Relaxed point defects in Zn4Te3Se (P-43m)

Each is one defect in a periodic cell, named by the atoms that it adds and removes. Nearby atoms may have rearranged, and its site needn't be the most stable one. Unless it was free, the lattice is the bulk crystal's, which may come from another functional.

One interstitial Si atom (Se8SiTe24Zn32), relaxed in r2SCAN+rVV10 with the lattice free:
65
Lattice="11.9699 0.0124 0.0046 0.0124 11.9699 0.0047 11.9869 11.9869 12.1248" pbc="T T T"
Te 3.015 2.978 0.03
Se 5.974 5.993 0.039
Se 11.934 5.984 0.028
Te 2.939 8.946 0.028
Te 8.941 9.035 0.035
Se 11.956 11.994 0.044
Te 8.893 2.943 0.092
Si 5.977 11.984 0.905
Zn 10.478 4.527 1.442
Zn 4.557 4.554 1.504
Zn 13.362 7.412 1.481
Zn 7.39 7.454 1.497
Zn 10.517 10.577 1.509
Zn 13.417 13.409 1.502
Zn 4.407 10.414 1.583
Zn 7.484 13.491 1.858
Te 11.966 3.032 3.025
Te 8.983 6.016 3.025
Te 14.94 6.006 3.046
Te 11.957 8.99 3.046
Te 5.975 8.958 3.127
Te 14.921 11.995 3.132
Te 9.09 11.973 3.226
Te 5.966 15.097 3.226
Zn 13.383 4.576 4.613
Zn 10.527 7.433 4.613
Zn 16.478 7.44 4.632
Zn 13.39 10.528 4.632
Zn 7.459 4.655 4.677
Zn 7.434 10.525 4.676
Zn 10.618 13.478 4.681
Zn 16.488 13.454 4.681
Se 17.948 6.07 6.068
Te 8.989 8.952 6.103
Te 14.933 8.982 6.089
Se 12.02 11.997 6.068
Se 17.955 12.004 6.107
Te 9.02 15.027 6.087
Te 14.915 15.009 6.108
Se 11.972 17.979 6.096
Zn 10.632 10.508 7.445
Zn 16.471 16.651 7.449
Zn 16.502 10.552 7.519
Zn 7.45 13.457 7.517
Zn 13.353 13.455 7.548
Zn 10.548 16.555 7.583
Zn 13.402 19.409 7.567
Zn 19.418 19.372 7.553
Te 9.14 11.994 8.944
Te 17.957 15.16 8.948
Te 14.854 11.944 9.04
Te 17.907 20.873 9.044
Te 14.943 17.972 9.136
Te 11.965 20.95 9.136
Te 11.954 14.988 9.165
Te 20.951 17.973 9.17
Zn 19.606 10.345 10.299
Zn 16.296 13.656 10.299
Zn 22.455 13.438 10.721
Zn 13.412 16.526 10.72
Zn 19.388 16.505 10.721
Zn 16.502 19.39 10.716
Zn 22.489 19.431 10.725
Zn 13.383 22.509 10.716
Se 18.365 12.414 10.885
